Relaxed structures: P-3m1 Sb2Te(0001) on P4/nmm WO3(001)

5 cells of Sb2Te(0001) on 3 of WO3(001), with [1-100] along [110]; the film is strained by +4.2% and +0.3% in the plane and −3.3% along its normal. The learned potential PET-MAD placed the film on the substrate, for up to three pairs of terminations. DFT then relaxed up to 6 Å on each side of the interface, with the rest of the substrate held and the rest of the film rigid, and the same atoms of each slab alone.

The interface (108 O, 30 Sb, 15 Te and 36 W atoms), relaxed in r2SCAN+rVV10:
189
Lattice="5.3025 5.3025 0 -10.6049 5.3025 0 0 0 53.76" pbc="T T F"
O 0 2.65 6.706
O -5.303 7.953 6.706
O 0 7.953 6.706
W -5.297 2.653 8.391
W 0.006 2.653 8.391
W -5.297 7.955 8.391
O -1.353 1.298 8.668
O -6.662 3.998 8.656
O -3.957 4.006 8.656
O -1.36 3.998 8.656
O 1.346 4.006 8.656
O 3.942 3.998 8.656
O -9.254 6.601 8.666
O -6.656 6.601 8.668
O -3.952 6.601 8.666
O -1.353 6.601 8.668
O 1.351 6.601 8.666
O -3.957 9.309 8.656
W -7.949 5.304 9.082
W -2.647 5.304 9.082
W 2.656 5.304 9.082
O -5.305 2.655 10.714
O -0.003 2.655 10.714
O -5.305 7.958 10.714
O -7.952 5.3 10.8
O -2.65 5.3 10.8
O 2.653 5.3 10.8
W -5.302 2.651 12.468
W 0 2.651 12.468
W -5.302 7.954 12.468
O -1.326 1.326 12.725
O 1.326 1.326 12.725
O -6.628 3.977 12.725
O -3.977 3.977 12.725
O -1.326 3.977 12.725
O 1.326 3.977 12.725
O 3.977 3.977 12.725
O -6.628 6.628 12.725
O -3.977 6.628 12.725
O -1.326 6.628 12.725
O 1.326 6.628 12.725
O -3.977 9.279 12.725
W -7.954 5.303 12.982
W -2.651 5.303 12.982
W 2.651 5.303 12.982
O -5.302 2.651 14.636
O 0 2.651 14.636
O -5.302 7.954 14.636
O -7.954 5.303 14.735
O -2.651 5.303 14.735
O 2.651 5.303 14.735
W -5.302 2.651 16.389
W 0 2.651 16.389
W -5.302 7.954 16.389
O -1.326 1.326 16.645
O 1.326 1.326 16.645
O -6.628 3.977 16.645
O -3.977 3.977 16.645
O -1.326 3.977 16.645
O 1.326 3.977 16.645
O 3.977 3.977 16.645
O -6.628 6.628 16.645
O -3.977 6.628 16.645
O -1.326 6.628 16.645
O 1.326 6.628 16.645
O -3.977 9.279 16.645
W -7.954 5.303 16.902
W -2.651 5.303 16.902
W 2.651 5.303 16.902
O -5.302 2.651 18.556
O 0 2.651 18.556
O -5.302 7.954 18.556
O -7.954 5.303 18.655
O -2.651 5.303 18.655
O 2.651 5.303 18.655
W -5.302 2.651 20.309
W 0 2.651 20.309
W -5.302 7.954 20.309
O -1.326 1.326 20.566
O 1.326 1.326 20.566
O -6.628 3.977 20.566
O -3.977 3.977 20.566
O -1.326 3.977 20.566
O 1.326 3.977 20.566
O 3.977 3.977 20.566
O -6.628 6.628 20.566
O -3.977 6.628 20.566
O -1.326 6.628 20.566
O 1.326 6.628 20.566
O -3.977 9.279 20.566
W -7.954 5.303 20.822
W -2.651 5.303 20.822
W 2.651 5.303 20.822
O -5.302 2.651 22.476
O 0 2.651 22.476
O -5.302 7.954 22.476
O -7.954 5.303 22.575
O -2.651 5.303 22.575
O 2.651 5.303 22.575
W -5.302 2.651 24.229
W 0 2.651 24.229
W -5.302 7.954 24.229
O -1.326 1.326 24.486
O 1.326 1.326 24.486
O -6.628 3.977 24.486
O -3.977 3.977 24.486
O -1.326 3.977 24.486
O 1.326 3.977 24.486
O 3.977 3.977 24.486
O -6.628 6.628 24.486
O -3.977 6.628 24.486
O -1.326 6.628 24.486
O 1.326 6.628 24.486
O -3.977 9.279 24.486
W -7.955 5.301 24.772
W -2.652 5.301 24.772
W 2.655 5.306 24.764
O -0.06 2.593 26.418
O -5.277 2.672 26.404
O -5.28 7.983 26.405
O -7.964 5.304 26.524
O -2.649 5.292 26.524
O 2.666 5.317 26.517
W -0.007 2.644 28.14
W -5.299 2.656 28.126
W -5.296 7.959 28.127
O 1.295 3.945 28.433
O -6.597 3.961 28.529
O -6.6 6.663 28.515
O -3.995 6.657 28.528
O -1.293 6.656 28.517
O 1.303 6.655 28.537
O -6.598 9.259 28.54
O -1.312 1.34 28.632
O 1.297 1.35 28.597
O -1.299 3.949 28.6
O -3.994 3.962 28.591
O -3.99 9.263 28.593
W -7.946 5.306 28.796
W -2.65 5.309 28.795
W 2.645 5.297 28.759
O 2.534 5.188 30.469
O -7.852 5.311 30.512
O -2.649 5.402 30.511
Sb -4.689 4.37 32.273
Sb -0.341 5.465 32.302
Sb -7.827 7.647 32.301
Sb -3.624 8.604 32.273
Sb -1.407 1.28 32.363
Sb -2.197 3.748 33.78
Sb 2.099 4.786 33.832
Sb -9.546 5.795 33.78
Sb -5.393 6.83 33.764
Sb -1.162 7.904 33.762
Sb 0.261 2.937 36.1
Sb -7.177 5.048 36.1
Sb -2.931 6.105 36.1
Sb 1.316 7.173 36.102
Sb -6.108 9.294 36.102
Sb -1.538 1.146 37.584
Sb -4.72 4.328 37.584
Sb -0.478 5.388 37.584
Sb -7.901 7.509 37.584
Sb -3.659 8.57 37.584
Te -2.224 3.647 40.019
Te 2.017 4.708 40.019
Te -9.648 5.768 40.019
Te -5.406 6.829 40.019
Te -1.164 7.889 40.019
Sb 0.243 2.931 41.658
Sb -7.18 5.052 41.658
Sb -2.938 6.113 41.658
Sb 1.304 7.173 41.658
Sb -6.12 9.294 41.658
Te -1.566 1.126 43.527
Te -4.748 4.307 43.527
Te -0.506 5.368 43.527
Te -7.929 7.489 43.527
Te -3.687 8.549 43.527
Sb -2.296 3.572 45.448
Sb 1.946 4.633 45.448
Sb -9.719 5.693 45.448
Sb -5.477 6.753 45.448
Sb -1.235 7.814 45.448
Te 0.158 2.843 47.075
Te -7.266 4.964 47.075
Te -3.024 6.025 47.075
Te 1.218 7.085 47.075
Te -6.205 9.206 47.075

The strained slab of P-3m1 Sb2Te(0001) alone (30 Sb and 15 Te atoms), relaxed in r2SCAN+rVV10:
45
Lattice="5.3025 5.3025 0 -10.6049 5.3025 0 0 0 28" pbc="T T F"
Sb -1.445 1.246 6.624
Sb -4.627 4.429 6.624
Sb -0.385 5.488 6.623
Sb -7.807 7.61 6.619
Sb -3.566 8.672 6.622
Sb -2.171 3.701 8.111
Sb 2.071 4.76 8.111
Sb -9.593 5.824 8.111
Sb -5.353 6.884 8.111
Sb -1.111 7.943 8.111
Sb 0.278 2.958 10.377
Sb -7.145 5.08 10.377
Sb -2.903 6.14 10.377
Sb 1.339 7.2 10.376
Sb -6.084 9.322 10.376
Sb -1.517 1.168 11.855
Sb -4.698 4.35 11.855
Sb -0.456 5.41 11.855
Sb -7.88 7.531 11.855
Sb -3.638 8.592 11.855
Te -2.203 3.67 14.291
Te 2.039 4.73 14.291
Te -9.626 5.79 14.291
Te -5.384 6.851 14.291
Te -1.142 7.911 14.291
Sb 0.265 2.954 15.929
Sb -7.159 5.074 15.929
Sb -2.917 6.135 15.929
Sb 1.325 7.196 15.929
Sb -6.098 9.316 15.929
Te -1.544 1.148 17.799
Te -4.726 4.33 17.799
Te -0.484 5.39 17.799
Te -7.907 7.511 17.799
Te -3.665 8.572 17.799
Sb -2.274 3.594 19.719
Sb 1.968 4.655 19.719
Sb -9.697 5.715 19.719
Sb -5.456 6.776 19.719
Sb -1.214 7.836 19.719
Te 0.179 2.865 21.347
Te -7.244 4.987 21.347
Te -3.002 6.047 21.347
Te 1.24 7.107 21.347
Te -6.184 9.228 21.347

The interface (108 O, 30 Sb, 15 Te and 36 W atoms), relaxed in r2SCAN+rVV10:
189
Lattice="5.3025 5.3025 0 -10.6049 5.3025 0 0 0 53.76" pbc="T T F"
O 0 2.65 6.636
O -5.303 7.953 6.636
O 0 7.953 6.636
W -5.297 2.653 8.321
W 0.006 2.653 8.321
W -5.297 7.955 8.321
O -1.353 1.298 8.597
O -6.662 3.998 8.586
O -3.957 4.006 8.586
O -1.36 3.998 8.586
O 1.346 4.006 8.586
O 3.942 3.998 8.586
O -9.254 6.601 8.596
O -6.656 6.601 8.597
O -3.952 6.601 8.596
O -1.353 6.601 8.597
O 1.351 6.601 8.596
O -3.957 9.309 8.586
W -7.949 5.304 9.012
W -2.647 5.304 9.012
W 2.656 5.304 9.012
O -5.305 2.655 10.644
O -0.003 2.655 10.644
O -5.305 7.958 10.644
O -7.952 5.3 10.729
O -2.65 5.3 10.729
O 2.653 5.3 10.729
W -5.302 2.651 12.398
W 0 2.651 12.398
W -5.302 7.954 12.398
O -1.326 1.326 12.655
O 1.326 1.326 12.655
O -6.628 3.977 12.655
O -3.977 3.977 12.655
O -1.326 3.977 12.655
O 1.326 3.977 12.655
O 3.977 3.977 12.655
O -6.628 6.628 12.655
O -3.977 6.628 12.655
O -1.326 6.628 12.655
O 1.326 6.628 12.655
O -3.977 9.279 12.655
W -7.954 5.303 12.911
W -2.651 5.303 12.911
W 2.651 5.303 12.911
O -5.302 2.651 14.565
O 0 2.651 14.565
O -5.302 7.954 14.565
O -7.954 5.303 14.665
O -2.651 5.303 14.665
O 2.651 5.303 14.665
W -5.302 2.651 16.319
W 0 2.651 16.319
W -5.302 7.954 16.319
O -1.326 1.326 16.575
O 1.326 1.326 16.575
O -6.628 3.977 16.575
O -3.977 3.977 16.575
O -1.326 3.977 16.575
O 1.326 3.977 16.575
O 3.977 3.977 16.575
O -6.628 6.628 16.575
O -3.977 6.628 16.575
O -1.326 6.628 16.575
O 1.326 6.628 16.575
O -3.977 9.279 16.575
W -7.954 5.303 16.832
W -2.651 5.303 16.832
W 2.651 5.303 16.832
O -5.302 2.651 18.486
O 0 2.651 18.486
O -5.302 7.954 18.486
O -7.954 5.303 18.585
O -2.651 5.303 18.585
O 2.651 5.303 18.585
W -5.302 2.651 20.239
W 0 2.651 20.239
W -5.302 7.954 20.239
O -1.326 1.326 20.495
O 1.326 1.326 20.495
O -6.628 3.977 20.495
O -3.977 3.977 20.495
O -1.326 3.977 20.495
O 1.326 3.977 20.495
O 3.977 3.977 20.495
O -6.628 6.628 20.495
O -3.977 6.628 20.495
O -1.326 6.628 20.495
O 1.326 6.628 20.495
O -3.977 9.279 20.495
W -7.954 5.303 20.752
W -2.651 5.303 20.752
W 2.651 5.303 20.752
O -5.302 2.651 22.406
O 0 2.651 22.406
O -5.302 7.954 22.406
O -7.954 5.303 22.505
O -2.651 5.303 22.505
O 2.651 5.303 22.505
W -5.302 2.651 24.159
W 0 2.651 24.159
W -5.302 7.954 24.159
O -1.326 1.326 24.416
O 1.326 1.326 24.416
O -6.628 3.977 24.416
O -3.977 3.977 24.416
O -1.326 3.977 24.416
O 1.326 3.977 24.416
O 3.977 3.977 24.416
O -6.628 6.628 24.416
O -3.977 6.628 24.416
O -1.326 6.628 24.416
O 1.326 6.628 24.416
O -3.977 9.279 24.416
W -7.955 5.301 24.703
W -2.648 5.306 24.699
W 2.65 5.301 24.702
O 0.019 2.672 26.34
O -0.056 7.899 26.347
O -5.272 7.979 26.34
O -2.638 5.315 26.448
O -7.956 5.294 26.452
O 2.643 5.301 26.451
W 0.004 2.654 28.062
W -0.012 7.941 28.069
W -5.293 7.962 28.062
O -1.297 1.351 28.447
O -4.013 3.947 28.379
O -6.594 6.654 28.439
O 1.308 1.358 28.479
O -6.609 3.942 28.513
O -1.303 3.947 28.484
O 1.304 3.96 28.514
O -3.997 6.659 28.484
O 1.297 6.654 28.511
O -6.603 9.254 28.475
O -3.996 9.266 28.525
O -1.311 6.637 28.56
W -7.945 5.312 28.741
W -2.663 5.29 28.724
W 2.655 5.304 28.739
O -2.769 5.185 30.422
O 2.718 5.325 30.443
O -7.913 5.383 30.445
Te -2.358 2.385 32.407
Te 1.822 3.275 32.421
Te -5.474 5.475 32.407
Te -1.194 6.633 32.439
Te -4.566 9.647 32.421
Sb 0.094 1.57 34.043
Sb -7.3 3.712 34.035
Sb -3.059 4.777 33.992
Sb 1.181 5.837 34.031
Sb -6.267 7.925 34.046
Te -4.873 2.964 35.959
Te -0.612 4.004 35.994
Te 3.589 5.031 36.035
Te -8.111 6.118 36.033
Te -3.836 7.225 36.004
Sb -2.467 2.189 37.897
Sb 1.775 3.249 37.897
Sb -5.648 5.37 37.897
Sb -1.407 6.431 37.897
Sb -4.588 9.612 37.897
Te 0.002 1.477 39.537
Te -3.179 4.659 39.537
Te 1.063 5.719 39.537
Te -6.361 7.84 39.537
Te -2.119 8.9 39.537
Sb -4.926 2.914 41.976
Sb -0.684 3.975 41.976
Sb 3.558 5.035 41.976
Sb -8.107 6.096 41.976
Sb -3.865 7.156 41.976
Sb -2.468 2.192 43.437
Sb 1.774 3.253 43.437
Sb -5.649 5.374 43.437
Sb -1.407 6.434 43.437
Sb -4.589 9.616 43.437
Sb -0.017 1.455 45.708
Sb -3.198 4.636 45.708
Sb 1.044 5.697 45.708
Sb -6.38 7.818 45.708
Sb -2.138 8.879 45.708
Sb -4.987 2.849 47.18
Sb -0.745 3.91 47.18
Sb 3.497 4.97 47.18
Sb -8.168 6.031 47.18
Sb -3.926 7.091 47.18

The strained slab of P-3m1 Sb2Te(0001) alone (30 Sb and 15 Te atoms), relaxed in r2SCAN+rVV10:
45
Lattice="5.3025 5.3025 0 -10.6049 5.3025 0 0 0 28" pbc="T T F"
Te -2.346 2.295 6.607
Te 1.896 3.355 6.608
Te -5.527 5.476 6.608
Te -1.286 6.536 6.607
Te -4.467 9.718 6.608
Sb 0.106 1.565 8.236
Sb -7.317 3.686 8.236
Sb -3.075 4.747 8.236
Sb 1.166 5.807 8.236
Sb -6.257 7.928 8.236
Te -4.877 2.947 10.157
Te -0.635 4.008 10.157
Te 3.607 5.069 10.157
Te -8.058 6.129 10.157
Te -3.816 7.189 10.157
Sb -2.451 2.191 12.069
Sb 1.791 3.252 12.069
Sb -5.632 5.373 12.069
Sb -1.39 6.433 12.069
Sb -4.572 9.615 12.069
Te 0.018 1.48 13.71
Te -3.163 4.661 13.71
Te 1.079 5.721 13.71
Te -6.345 7.843 13.71
Te -2.103 8.903 13.71
Sb -4.91 2.917 16.149
Sb -0.668 3.977 16.149
Sb 3.574 5.038 16.149
Sb -8.091 6.098 16.149
Sb -3.849 7.159 16.149
Sb -2.451 2.195 17.61
Sb 1.79 3.255 17.61
Sb -5.633 5.376 17.61
Sb -1.391 6.437 17.61
Sb -4.573 9.618 17.61
Sb -0.001 1.458 19.881
Sb -3.182 4.639 19.881
Sb 1.06 5.699 19.881
Sb -6.364 7.821 19.881
Sb -2.122 8.881 19.881
Sb -4.971 2.852 21.353
Sb -0.729 3.912 21.353
Sb 3.513 4.973 21.353
Sb -8.152 6.033 21.353
Sb -3.91 7.094 21.353
